Relaxed structures from a DFT study of these cases:
- Mo(CO)6 adsorbed on a full inhibitor layer of (dimethylamino)trimethylsilane (bound by SiMe3(NMe2) → SiC5H14N* + ½ H2; 2.0 per nm²), less one molecule per cell, on bare W(110)
- the reaction Mo(CO)6 → Mo(CO)6* (between the inhibitors) at a full inhibitor layer of (dimethylamino)trimethylsilane (bound by SiMe3(NMe2) → SiC5H14N* + ½ H2; 2.0 per nm²) on bare W(110)
- the reaction Mo(CO)6 → Mo(CO)5* + CO* at a full inhibitor layer of (dimethylamino)trimethylsilane (bound by SiMe3(NMe2) → SiC5H14N* + ½ H2; 2.0 per nm²), less one molecule per cell, on bare W(110)
- the reaction Mo(CO)6 → Mo(CO)5* + CO* at a full inhibitor layer of (dimethylamino)trimethylsilane (bound by SiMe3(NMe2) → SiC5H14N* + ½ H2; 2.0 per nm²) on bare W(110)
- Mo(CO)6 adsorbed on a full inhibitor layer of (dimethylamino)trimethylsilane (bound by SiMe3(NMe2) → SiC5H14N* + ½ H2; 2.0 per nm²) on bare W(110)

They can include metastable forms and reference structures, such as a clean host or a free molecule. Learned potentials proposed many of the starting structures, and made any amorphous part.

A slab (C21H42MoN3O6Si3W84), relaxed in r2SCAN+rVV10 with the first 42 atoms held:
160
Lattice="12.9382 0 0 -5.9863 11.47 0 0 0 30" pbc="T T F"
W 3.862 0.273 6
W 11.586 0.819 6
W 6.373 1.365 6
W 1.159 1.912 6
W 8.883 2.458 6
W 3.669 3.004 6
W -1.545 3.55 6
W 6.179 4.096 6
W 0.965 4.643 6
W 8.69 5.189 6
W 3.476 5.735 6
W -1.738 6.281 6
W 5.986 6.827 6
W 0.772 7.374 6
W 8.497 7.92 6
W 3.283 8.466 6
W -1.931 9.012 6
W 5.793 9.558 6
W 0.579 10.104 6
W -4.635 10.651 6
W 3.09 11.197 6
W 0 0 8.235
W 7.724 0.546 8.235
W 2.51 1.092 8.235
W 10.235 1.639 8.235
W 5.021 2.185 8.235
W -0.193 2.731 8.235
W 7.531 3.277 8.235
W 2.317 3.823 8.235
W 10.042 4.37 8.235
W 4.828 4.916 8.235
W -0.386 5.462 8.235
W 7.338 6.008 8.235
W 2.124 6.554 8.235
W -3.09 7.101 8.235
W 4.635 7.647 8.235
W -0.579 8.193 8.235
W 7.145 8.739 8.235
W 1.931 9.285 8.235
W -3.283 9.832 8.235
W 4.441 10.378 8.235
W -0.772 10.924 8.235
W 5.805 9.55 10.438
W 3.872 0.272 10.463
W 11.594 0.831 10.478
W 6.376 1.383 10.461
W 1.163 1.919 10.485
W 8.891 2.463 10.489
W 3.662 2.992 10.483
W -1.537 3.568 10.474
W 6.178 4.106 10.477
W 0.952 4.63 10.497
W 8.683 5.184 10.485
W 3.46 5.717 10.473
W -1.752 6.267 10.479
W 5.973 6.824 10.461
W 0.771 7.377 10.48
W 8.486 7.902 10.472
W 3.278 8.472 10.471
W -1.937 9.01 10.457
W 0.592 10.115 10.478
W -4.626 10.663 10.469
W 3.08 11.192 10.473
W 0.027 0.003 12.618
W 10.297 1.66 12.619
W 5.084 2.171 12.62
W 4.77 4.897 12.622
W 2.124 6.556 12.606
W -3.139 7.089 12.638
W 4.586 7.671 12.586
W -0.598 8.219 12.585
W 7.118 8.763 12.591
W -3.279 9.793 12.599
W 4.426 10.349 12.603
W -0.712 10.921 12.579
W 7.788 0.528 12.677
W 2.57 1.042 12.696
W -0.155 2.706 12.733
W 7.562 3.258 12.67
W 2.286 3.83 12.703
W 9.992 4.386 12.731
W -0.437 5.496 12.713
W 7.267 6.056 12.703
W 1.878 9.243 12.8
C 9.474 0.269 14.299
H 4.323 10.911 14.453
H 10.045 1.15 14.726
C 0.959 3.063 14.71
H 7.895 3.357 14.728
C 8.903 3.899 14.667
H 1.922 3.658 14.82
O -0.272 5.846 14.904
H -2.961 7.452 14.923
H 6.647 11.053 14.864
N 2.737 0.792 15.043
H 4.795 1.208 14.989
H 4.924 5.616 15.011
H -2.19 10.433 15.041
N 6.989 6.095 15.063
H 7.517 8.154 15.148
H -3.961 10.265 15.06
H 9.524 3.196 15.237
H 0.255 3.71 15.237
H 5.779 7.814 15.228
N 1.827 9.427 15.198
H -0.041 8.429 15.315
H 5.995 4.232 15.355
H 2.125 7.347 15.4
H 3.605 8.302 15.436
H -0.133 10.194 15.363
H 3.79 2.595 15.462
C 5.841 5.294 15.542
C -3.118 10.85 15.451
C 3.912 1.517 15.572
C 6.764 7.47 15.557
C 12.811 0.237 15.74
H 6.626 1.197 15.706
Si 1.226 1.518 15.699
Si 8.544 5.413 15.685
C 0.438 9.333 15.707
Si 2.523 11.037 15.733
C -3.216 6.855 15.82
C 2.57 8.276 15.773
H 11.867 0.746 15.944
C -0.148 5.938 16.06
H -2.273 6.504 16.233
C 7.277 0.759 16.459
H -3.628 7.566 16.544
H -3.09 10.742 16.545
H 4.091 1.27 16.626
H 5.668 5.459 16.612
H 7.016 11.019 16.572
H 6.802 7.511 16.656
H 0.421 9.297 16.805
H 7.873 1.57 16.894
H 2.534 8.281 16.866
H 4.543 10.028 16.852
C 3.71 10.672 17.14
O 3.07 4.85 17.199
H 6.681 0.322 17.263
O 11.329 3.016 17.314
H 10.115 0.148 17.494
C 1.581 1.74 17.544
H 7.538 4.067 17.544
C 8.254 4.889 17.472
C 1.986 5.034 17.521
C -0.943 3.905 17.599
H 2.326 2.496 17.784
H 1.947 0.787 17.94
H 9.192 4.534 17.906
H 3.196 10.208 17.987
H 0.674 1.969 18.103
Mo 0.099 5.601 18.091
H 7.899 5.707 18.105
C -1.638 6.469 18.748
C 0.922 7.362 18.74
O -2.543 7.023 19.178
O 1.321 8.325 19.218
C 0.42 4.821 19.946
O 0.619 4.33 20.961

A slab (C21H42MoN3O6Si3W84), relaxed in r2SCAN+rVV10 with the first 42 atoms held:
160
Lattice="12.9382 0 0 -5.9863 11.47 0 0 0 30" pbc="T T F"
W 3.862 0.273 6
W 11.586 0.819 6
W 6.373 1.365 6
W 1.159 1.912 6
W 8.883 2.458 6
W 3.669 3.004 6
W -1.545 3.55 6
W 6.179 4.096 6
W 0.965 4.643 6
W 8.69 5.189 6
W 3.476 5.735 6
W -1.738 6.281 6
W 5.986 6.827 6
W 0.772 7.374 6
W 8.497 7.92 6
W 3.283 8.466 6
W -1.931 9.012 6
W 5.793 9.558 6
W 0.579 10.104 6
W -4.635 10.651 6
W 3.09 11.197 6
W 0 0 8.235
W 7.724 0.546 8.235
W 2.51 1.092 8.235
W 10.235 1.639 8.235
W 5.021 2.185 8.235
W -0.193 2.731 8.235
W 7.531 3.277 8.235
W 2.317 3.823 8.235
W 10.042 4.37 8.235
W 4.828 4.916 8.235
W -0.386 5.462 8.235
W 7.338 6.008 8.235
W 2.124 6.554 8.235
W -3.09 7.101 8.235
W 4.635 7.647 8.235
W -0.579 8.193 8.235
W 7.145 8.739 8.235
W 1.931 9.285 8.235
W -3.283 9.832 8.235
W 4.441 10.378 8.235
W -0.772 10.924 8.235
W 5.805 9.547 10.443
W 3.868 0.27 10.473
W 11.585 0.823 10.469
W 6.368 1.379 10.465
W 1.167 1.918 10.477
W 8.883 2.459 10.488
W 3.668 2.986 10.472
W -1.543 3.55 10.464
W 6.184 4.114 10.475
W 0.956 4.639 10.474
W 8.683 5.182 10.488
W 3.473 5.725 10.463
W -1.744 6.264 10.481
W 5.981 6.83 10.47
W 0.776 7.386 10.479
W 8.489 7.906 10.475
W 3.281 8.471 10.477
W -1.932 9.015 10.466
W 0.584 10.111 10.487
W -4.623 10.669 10.475
W 3.072 11.186 10.473
W 0.025 0.03 12.608
W 10.272 1.65 12.615
W 5.06 2.178 12.606
W 2.293 3.864 12.637
W 4.788 4.922 12.609
W -0.406 5.471 12.636
W 2.123 6.576 12.618
W -3.108 7.085 12.62
W 4.597 7.668 12.602
W -0.59 8.186 12.623
W 7.135 8.769 12.602
W -3.272 9.816 12.613
W 4.436 10.357 12.613
W -0.741 10.915 12.616
W 7.765 0.51 12.67
W -0.185 2.708 12.68
W 7.551 3.261 12.667
W 9.989 4.379 12.727
W 7.307 6.058 12.742
W 2.517 1.08 12.754
W 1.888 9.232 12.811
C 9.403 0.268 14.31
C 0.767 3.546 14.538
H 4.221 10.896 14.498
C 8.929 3.781 14.649
H 1.821 4.004 14.629
H 7.879 3.327 14.713
H 9.964 1.123 14.771
H 0.197 4.346 15.045
N 2.53 1.239 15.131
H 4.601 1.66 15.081
N 7.23 6.13 15.135
H 12.404 0.086 15.217
H 9.508 3.02 15.188
H 5.125 5.938 15.183
H -2.657 7.2 15.213
H 8.066 8.079 15.25
N 1.941 9.32 15.195
H 6.295 8.018 15.313
H 3.593 3.07 15.405
H 5.999 4.415 15.431
H 2.721 7.369 15.393
H 3.945 8.647 15.427
H -0.168 9.535 15.386
H -4.177 10.729 15.393
H -2.419 10.898 15.447
H 0.43 7.877 15.495
H 5.935 0.29 15.557
C 3.704 2.006 15.612
C 7.215 7.522 15.646
Si 1.004 2.074 15.675
Si 8.706 5.26 15.748
C 6.005 5.482 15.661
Si 2.325 11.04 15.671
C -3.362 11.362 15.748
C 2.94 8.378 15.758
C 0.635 8.913 15.779
C -0.343 0.823 16.005
C -2.826 6.464 16.008
H -1.892 5.901 16.099
C 6.782 0.482 16.21
H 11.662 1.371 16.164
H 6.972 1.559 16.176
H 3.861 1.848 16.685
H 5.929 5.623 16.747
H 7.241 7.541 16.744
H -3.391 11.432 16.845
H -0.114 0.286 16.932
H -2.989 7.01 16.944
H 2.898 8.384 16.854
H 0.66 8.982 16.877
H 4.372 10.535 17.066
H 6.523 0.209 17.239
C 3.39 10.985 17.221
O 1.117 6.064 17.328
C 1.355 2.739 17.407
H 2.129 3.506 17.407
H 7.579 3.845 17.509
C 8.327 4.64 17.49
H 9.533 0.544 17.56
H 0.442 3.191 17.805
H 9.25 4.234 17.916
H 2.894 10.453 18.039
H 1.657 1.95 18.103
C 1.918 6.049 18.141
H 7.992 5.437 18.161
O 4.911 3.578 18.39
O 5.246 8.127 18.391
C 4.317 4.448 18.835
C 4.524 7.358 18.833
Mo 3.264 5.987 19.698
C 2.029 4.608 20.592
C 2.237 7.531 20.58
O 1.347 3.835 21.084
O 1.668 8.394 21.066
C 4.52 5.896 21.318
O 5.213 5.843 22.224

A slab (C15H42N3Si3W84), relaxed in r2SCAN+rVV10 with the first 42 atoms held:
147
Lattice="12.9382 0 0 -5.9863 11.47 0 0 0 25" pbc="T T F"
W 3.862 0.273 6
W 11.586 0.819 6
W 6.373 1.365 6
W 1.159 1.912 6
W 8.883 2.458 6
W 3.669 3.004 6
W -1.545 3.55 6
W 6.179 4.096 6
W 0.965 4.643 6
W 8.69 5.189 6
W 3.476 5.735 6
W -1.738 6.281 6
W 5.986 6.827 6
W 0.772 7.374 6
W 8.497 7.92 6
W 3.283 8.466 6
W -1.931 9.012 6
W 5.793 9.558 6
W 0.579 10.104 6
W -4.635 10.651 6
W 3.09 11.197 6
W 0 0 8.235
W 7.724 0.546 8.235
W 2.51 1.092 8.235
W 10.235 1.639 8.235
W 5.021 2.185 8.235
W -0.193 2.731 8.235
W 7.531 3.277 8.235
W 2.317 3.823 8.235
W 10.042 4.37 8.235
W 4.828 4.916 8.235
W -0.386 5.462 8.235
W 7.338 6.008 8.235
W 2.124 6.554 8.235
W -3.09 7.101 8.235
W 4.635 7.647 8.235
W -0.579 8.193 8.235
W 7.145 8.739 8.235
W 1.931 9.285 8.235
W -3.283 9.832 8.235
W 4.441 10.378 8.235
W -0.772 10.924 8.235
W 5.805 9.547 10.444
W 3.867 0.268 10.477
W 11.583 0.822 10.466
W 6.367 1.378 10.465
W 1.168 1.917 10.476
W 8.882 2.459 10.487
W 3.67 2.984 10.465
W -1.541 3.553 10.466
W 6.185 4.115 10.472
W 0.956 4.642 10.47
W 8.685 5.183 10.489
W 3.475 5.727 10.459
W -1.745 6.267 10.48
W 5.984 6.831 10.469
W 0.773 7.385 10.483
W 8.491 7.907 10.477
W 3.282 8.472 10.477
W -1.932 9.016 10.469
W 0.582 10.11 10.49
W -4.622 10.67 10.477
W 3.07 11.185 10.473
W 0.023 0.03 12.608
W 10.265 1.648 12.613
W 5.055 2.177 12.6
W 2.303 3.87 12.612
W 4.794 4.924 12.605
W 2.135 6.586 12.615
W -3.103 7.083 12.623
W 4.602 7.671 12.602
W -0.588 8.178 12.626
W 7.136 8.772 12.604
W -3.273 9.823 12.618
W 4.438 10.358 12.615
W -0.749 10.918 12.626
W 7.76 0.507 12.67
W -0.195 2.706 12.662
W 7.55 3.259 12.664
W 9.988 4.378 12.731
W -0.395 5.453 12.66
W 7.309 6.059 12.742
W 2.502 1.097 12.771
W 1.889 9.229 12.816
C 9.393 0.266 14.31
C 0.72 3.702 14.447
H 4.213 10.9 14.503
C 8.929 3.775 14.648
H 1.793 4.128 14.551
H 7.886 3.3 14.707
H 9.946 1.123 14.776
H 0.176 4.539 14.942
H 5.098 5.863 15.148
N 7.199 6.096 15.147
N 2.457 1.378 15.162
H 4.545 1.699 15.157
H 9.516 3.018 15.186
H -2.706 7.204 15.236
N 1.962 9.302 15.211
H 12.332 0.296 15.331
H 6.236 7.969 15.308
H 8.004 8.054 15.313
H 3.595 3.169 15.363
H 5.998 4.354 15.385
H 2.795 7.374 15.413
H 3.983 8.681 15.424
H -0.154 9.45 15.408
H 5.896 0.241 15.529
H 0.501 7.817 15.536
H -4.316 10.897 15.471
C 3.653 2.117 15.638
C 5.977 5.415 15.638
H -2.557 11.016 15.55
Si 0.946 2.279 15.659
C 7.147 7.481 15.671
Si 2.305 11.035 15.664
C 2.496 0.046 15.822
Si 8.682 5.242 15.756
C 2.991 8.388 15.773
C 0.673 8.863 15.807
C -2.868 6.464 16.029
C -0.421 1.076 16.074
H -1.927 5.912 16.122
C 6.737 0.446 16.187
H 6.91 1.526 16.152
H 11.59 1.646 16.184
H 3.767 2.018 16.725
H 5.869 5.535 16.724
H 7.134 7.487 16.772
H 2.452 0.15 16.916
H 2.964 8.397 16.87
H 0.699 8.949 16.903
H -0.207 0.602 17.039
H -3.042 7.006 16.965
H 4.357 10.613 17.074
H 6.478 0.169 17.214
C 3.361 11.033 17.223
C 1.305 3.094 17.322
H 2.035 3.903 17.254
H 9.474 0.603 17.543
H 7.568 3.794 17.495
C 8.309 4.596 17.489
H 0.372 3.526 17.696
H 9.235 4.187 17.907
H 2.879 10.5 18.047
H 1.652 2.383 18.077
H 7.97 5.378 18.175

A slab (C21H42MoN3O6Si3W84), relaxed in r2SCAN+rVV10 with the first 42 atoms held:
160
Lattice="12.9382 0 0 -5.9863 11.47 0 0 0 30" pbc="T T F"
W 3.862 0.273 6
W 11.586 0.819 6
W 6.373 1.365 6
W 1.159 1.912 6
W 8.883 2.458 6
W 3.669 3.004 6
W -1.545 3.55 6
W 6.179 4.096 6
W 0.965 4.643 6
W 8.69 5.189 6
W 3.476 5.735 6
W -1.738 6.281 6
W 5.986 6.827 6
W 0.772 7.374 6
W 8.497 7.92 6
W 3.283 8.466 6
W -1.931 9.012 6
W 5.793 9.558 6
W 0.579 10.104 6
W -4.635 10.651 6
W 3.09 11.197 6
W 0 0 8.235
W 7.724 0.546 8.235
W 2.51 1.092 8.235
W 10.235 1.639 8.235
W 5.021 2.185 8.235
W -0.193 2.731 8.235
W 7.531 3.277 8.235
W 2.317 3.823 8.235
W 10.042 4.37 8.235
W 4.828 4.916 8.235
W -0.386 5.462 8.235
W 7.338 6.008 8.235
W 2.124 6.554 8.235
W -3.09 7.101 8.235
W 4.635 7.647 8.235
W -0.579 8.193 8.235
W 7.145 8.739 8.235
W 1.931 9.285 8.235
W -3.283 9.832 8.235
W 4.441 10.378 8.235
W -0.772 10.924 8.235
W 3.857 0.281 10.439
W 3.288 8.447 10.441
W 11.592 0.827 10.466
W 6.371 1.369 10.483
W 1.16 1.916 10.476
W 8.87 2.445 10.494
W 3.663 3.001 10.472
W -1.55 3.547 10.456
W 6.18 4.113 10.474
W 0.968 4.635 10.482
W 8.68 5.176 10.473
W 3.477 5.736 10.489
W -1.752 6.291 10.471
W 5.991 6.826 10.455
W 0.76 7.375 10.512
W 8.493 7.909 10.473
W -1.927 9.03 10.458
W 5.808 9.542 10.461
W 0.58 10.114 10.484
W -4.624 10.667 10.468
W 3.079 11.192 10.494
W 0.062 0.001 12.629
W 10.298 1.647 12.616
W 5.06 2.219 12.593
W 4.788 4.905 12.607
W -0.508 5.381 12.616
W -3.13 7.092 12.597
W 7.159 8.765 12.611
W -3.237 9.806 12.595
W 4.442 10.406 12.608
W -0.751 10.92 12.613
W 2.591 1.04 12.678
W -0.149 2.671 12.706
W 7.533 3.252 12.664
W 2.272 3.842 12.67
W 9.945 4.377 12.71
W 7.296 6.067 12.698
W 2.057 6.506 12.75
W 4.615 7.693 12.659
W 2.018 9.266 12.695
W -0.596 8.213 12.796
W 7.793 0.56 12.874
C 0.577 9.905 14.047
C 3.006 7.78 14.175
C -0.127 6.677 14.293
O 0.356 11.214 14.407
C 9.533 0.45 14.491
H 10.46 1.153 14.508
C 0.973 3.163 14.612
C 8.814 3.859 14.621
H 4.055 10.895 14.588
H 7.799 3.332 14.694
H 1.929 3.777 14.727
O -0.615 5.57 14.721
O 4.203 7.75 14.703
H 4.997 5.712 14.842
H 6.951 11.046 14.842
H 4.931 1.553 14.942
N 2.875 1.011 15.023
N 7.086 6.142 15.023
H 9.433 3.11 15.108
H 0.29 3.849 15.124
H -2.75 7.167 15.13
H 6.161 8.05 15.129
H -3.594 10.408 15.136
Mo 1.091 8.104 15.217
H 7.942 8.068 15.218
H 3.816 2.902 15.318
H -1.861 10.802 15.277
H 6.012 4.344 15.393
C 4.011 1.843 15.483
C 5.863 5.421 15.461
C 7.036 7.541 15.524
C -2.866 11.118 15.548
C 0.134 0.247 15.718
Si 1.319 1.679 15.653
Si 8.535 5.318 15.739
H 4.876 9.665 15.778
H 12.082 0.577 16.026
C -3.056 6.563 15.998
H 11.054 2.613 16.179
H 7.135 1.839 16.348
H -2.158 6.045 16.34
C 1.6 6.463 16.271
Si 9.337 0.729 16.398
C -0.484 8.617 16.359
H 4.216 1.669 16.547
H 5.592 5.691 16.488
H -5.491 11.039 16.499
H 6.968 7.564 16.621
H -2.943 11.097 16.644
H 6.953 0.135 16.744
H -3.361 7.26 16.783
C 7.569 1.016 16.923
O 1.913 5.534 16.87
C 4.82 9.744 16.862
C 10.384 2.221 16.951
C 1.866 8.885 16.962
O -1.318 8.95 17.079
H 4.4 8.798 17.226
H 9.776 3.05 17.307
H 5.846 9.812 17.251
N 4.036 10.875 17.28
C 1.551 2.179 17.446
C 8.031 4.851 17.497
H 2.268 2.991 17.566
H 7.434 3.941 17.57
H 11.012 1.898 17.785
H 0.593 2.545 17.828
H 7.455 5.665 17.948
H 7.515 1.275 17.984
H 1.857 1.343 18.081
H 8.918 4.725 18.121
O 1.963 9.027 18.1
C 4.109 11.055 18.718
H 5.14 11.266 19.043
H 9.464 0.411 19.052
H 3.77 10.154 19.239

A slab (C15H42N3Si3W84), relaxed in r2SCAN+rVV10 with the first 42 atoms held:
147
Lattice="12.9382 0 0 -5.9863 11.47 0 0 0 25" pbc="T T F"
W 3.862 0.273 6
W 11.586 0.819 6
W 6.373 1.365 6
W 1.159 1.912 6
W 8.883 2.458 6
W 3.669 3.004 6
W -1.545 3.55 6
W 6.179 4.096 6
W 0.965 4.643 6
W 8.69 5.189 6
W 3.476 5.735 6
W -1.738 6.281 6
W 5.986 6.827 6
W 0.772 7.374 6
W 8.497 7.92 6
W 3.283 8.466 6
W -1.931 9.012 6
W 5.793 9.558 6
W 0.579 10.104 6
W -4.635 10.651 6
W 3.09 11.197 6
W 0 0 8.235
W 7.724 0.546 8.235
W 2.51 1.092 8.235
W 10.235 1.639 8.235
W 5.021 2.185 8.235
W -0.193 2.731 8.235
W 7.531 3.277 8.235
W 2.317 3.823 8.235
W 10.042 4.37 8.235
W 4.828 4.916 8.235
W -0.386 5.462 8.235
W 7.338 6.008 8.235
W 2.124 6.554 8.235
W -3.09 7.101 8.235
W 4.635 7.647 8.235
W -0.579 8.193 8.235
W 7.145 8.739 8.235
W 1.931 9.285 8.235
W -3.283 9.832 8.235
W 4.441 10.378 8.235
W -0.772 10.924 8.235
W 3.86 0.275 10.484
W 11.587 0.816 10.491
W 6.367 1.384 10.463
W 1.165 1.91 10.478
W 8.888 2.456 10.492
W 3.658 2.984 10.495
W -1.556 3.538 10.455
W 6.182 4.111 10.477
W 0.961 4.635 10.478
W 8.687 5.182 10.48
W 3.474 5.726 10.464
W -1.743 6.264 10.477
W 5.983 6.828 10.465
W 0.772 7.37 10.468
W 8.491 7.904 10.474
W 3.283 8.469 10.469
W -1.938 9.01 10.457
W 5.805 9.552 10.452
W 0.579 10.11 10.474
W -4.622 10.672 10.487
W 3.09 11.203 10.469
W 5.089 2.196 12.629
W -0.212 2.696 12.639
W 4.803 4.92 12.621
W -0.403 5.465 12.607
W 2.101 6.539 12.645
W -3.091 7.088 12.629
W 4.578 7.673 12.594
W -0.579 8.182 12.627
W 7.133 8.761 12.611
W 1.892 9.227 12.636
W -3.273 9.798 12.608
W -0.736 10.901 12.586
W 6.967 11.437 12.635
W 7.756 0.505 12.663
W 10.259 1.591 12.713
W 7.564 3.262 12.656
W 2.331 3.857 12.656
W 10.012 4.368 12.703
W 7.303 6.051 12.71
W 4.41 10.366 12.651
W 2.555 1.063 12.835
C 9.477 0.322 14.443
C 1.343 2.696 14.374
H 8.335 0.089 14.538
H 0.244 2.963 14.601
C 8.93 3.864 14.622
H 3.898 10.716 14.559
H 7.871 3.435 14.686
H 1.858 3.664 14.702
H 5.214 1.386 14.976
H -2.74 7.379 14.974
H 9.49 3.093 15.15
H 5.101 5.818 15.114
N 7.191 6.142 15.079
N 3.2 0.778 15.208
H 6.133 7.959 15.212
H 7.903 8.139 15.175
H 4.066 2.714 15.328
H -3.192 10.171 15.336
H -1.477 10.592 15.315
H 12.387 0.393 15.444
H 6.072 4.357 15.398
H -5.285 10.642 15.513
C 4.317 1.677 15.556
C 6.005 5.425 15.606
C 7.079 7.534 15.565
Si 1.651 1.464 15.742
Si 8.721 5.376 15.682
H 4.575 9.433 15.714
C -2.458 10.9 15.693
C -2.864 6.658 15.802
H -1.898 6.155 15.901
C 0.38 0.119 15.951
H 11.386 2.514 15.96
H 7.464 2.065 16.237
Si 9.602 0.758 16.305
H 4.581 1.591 16.619
H 7.205 0.385 16.707
H 5.897 5.585 16.686
H -3.032 7.261 16.703
H 7.087 7.575 16.664
C 7.867 1.246 16.835
C 10.818 2.118 16.806
C 4.586 9.549 16.798
H -2.429 10.872 16.793
H -5.841 11.428 17.009
H 5.632 9.458 17.132
H 4.03 8.7 17.222
N 4.007 10.802 17.213
H 10.299 2.954 17.278
H 2.546 3.194 17.32
C 1.85 2.355 17.377
H 11.526 1.714 17.532
C 8.406 4.932 17.49
H 7.767 4.058 17.624
H 0.878 2.755 17.681
H 7.834 1.546 17.886
H 9.357 4.732 17.991
H 7.948 5.773 18.021
H 2.188 1.681 18.169
C 4.074 10.959 18.652
H 9.626 0.439 18.97
H 5.114 10.93 19.02
H 3.525 10.156 19.161

A slab (C21H42MoN3O6Si3W84), relaxed in r2SCAN+rVV10 with the first 42 atoms held:
160
Lattice="12.9382 0 0 -5.9863 11.47 0 0 0 30" pbc="T T F"
W 3.862 0.273 6
W 11.586 0.819 6
W 6.373 1.365 6
W 1.159 1.912 6
W 8.883 2.458 6
W 3.669 3.004 6
W -1.545 3.55 6
W 6.179 4.096 6
W 0.965 4.643 6
W 8.69 5.189 6
W 3.476 5.735 6
W -1.738 6.281 6
W 5.986 6.827 6
W 0.772 7.374 6
W 8.497 7.92 6
W 3.283 8.466 6
W -1.931 9.012 6
W 5.793 9.558 6
W 0.579 10.104 6
W -4.635 10.651 6
W 3.09 11.197 6
W 0 0 8.235
W 7.724 0.546 8.235
W 2.51 1.092 8.235
W 10.235 1.639 8.235
W 5.021 2.185 8.235
W -0.193 2.731 8.235
W 7.531 3.277 8.235
W 2.317 3.823 8.235
W 10.042 4.37 8.235
W 4.828 4.916 8.235
W -0.386 5.462 8.235
W 7.338 6.008 8.235
W 2.124 6.554 8.235
W -3.09 7.101 8.235
W 4.635 7.647 8.235
W -0.579 8.193 8.235
W 7.145 8.739 8.235
W 1.931 9.285 8.235
W -3.283 9.832 8.235
W 4.441 10.378 8.235
W -0.772 10.924 8.235
W 3.301 8.443 10.427
W 3.841 0.284 10.453
W 11.582 0.819 10.468
W 6.365 1.365 10.489
W 1.147 1.916 10.477
W 8.871 2.444 10.497
W 3.653 2.982 10.486
W -1.546 3.574 10.472
W 6.19 4.103 10.473
W 0.964 4.644 10.477
W 8.688 5.177 10.487
W 3.495 5.727 10.456
W -1.742 6.293 10.484
W 6.001 6.82 10.454
W 0.762 7.376 10.496
W 8.491 7.906 10.473
W -1.94 9.029 10.451
W 5.804 9.539 10.46
W 0.575 10.122 10.469
W -4.631 10.677 10.486
W 3.07 11.186 10.494
W 10.274 1.618 12.621
W 5.075 2.209 12.61
W -0.204 2.69 12.62
W 2.336 3.837 12.633
W 4.83 4.89 12.596
W 2.118 6.448 12.649
W -3.109 7.122 12.619
W 7.147 8.757 12.62
W -3.28 9.814 12.592
W 4.431 10.391 12.627
W -0.778 10.899 12.614
W 6.967 11.422 12.63
W 7.551 3.236 12.671
W 9.981 4.389 12.722
W 7.304 6.054 12.702
W 4.61 7.675 12.663
W -0.665 8.232 12.687
W 2.003 9.212 12.668
W 2.572 1.059 12.827
W -0.438 5.502 12.81
W 7.773 0.525 12.858
C 0.505 9.736 13.984
C 2.978 7.765 14.14
C 1.38 2.598 14.319
C -1.116 4.57 14.433
O 0.363 11.053 14.395
C 9.47 0.386 14.477
H 10.325 1.154 14.571
H 0.3 2.828 14.582
C 8.845 3.847 14.623
H 4.068 10.87 14.606
H 7.812 3.353 14.683
H 1.907 3.55 14.654
O 4.154 7.811 14.714
H 5.127 1.36 14.948
H 4.995 5.708 14.895
Mo 0.987 7.697 14.924
N 7.085 6.124 15.038
H 7.11 10.895 14.96
N 3.123 0.686 15.147
H -2.864 7.29 15.057
H 9.442 3.107 15.161
H 6.067 7.974 15.236
H 7.849 8.099 15.167
H -3.366 10.107 15.293
H 3.947 2.631 15.375
H 6.012 4.32 15.388
H -1.626 10.459 15.357
C 4.227 1.588 15.536
O -1.31 4.126 15.518
C 5.873 5.396 15.489
C 7.003 7.52 15.547
Si 1.601 1.388 15.712
Si 8.565 5.323 15.719
C 1.1 5.865 15.681
C -2.607 10.804 15.668
C 0.265 0.112 15.82
C -3.094 6.647 15.922
H 12.246 0.604 15.99
H 6.987 1.912 16.068
H 5.017 9.921 16.14
H -2.152 6.193 16.224
C -0.481 8.238 16.205
O 1.253 4.915 16.326
Si 9.025 0.552 16.359
H 10.856 2.352 16.515
H 5.634 5.64 16.531
H 6.591 0.298 16.65
H 4.493 1.448 16.591
H 7.034 7.537 16.646
C 2.028 7.898 16.621
H -3.41 7.316 16.726
H -5.533 10.937 16.685
C 7.298 1.12 16.75
H -2.638 10.797 16.766
O -1.133 8.628 17.071
C 4.601 9.919 17.148
C 10.238 1.748 17.178
N 3.263 10.49 17.162
C 1.763 2.129 17.412
H 2.496 2.931 17.478
H 7.518 3.933 17.547
C 8.167 4.807 17.481
H 4.566 8.88 17.482
O 2.587 7.646 17.596
H 0.798 2.55 17.706
H 10.912 1.182 17.829
H 7.262 1.507 17.771
H 9.692 2.443 17.818
H 5.296 10.461 17.812
H 9.104 4.572 17.992
H 7.698 5.623 18.039
H 2.023 1.351 18.136
C 2.737 10.484 18.527
H 1.669 10.698 18.532
H 2.881 9.497 18.969
H 3.244 11.214 19.181
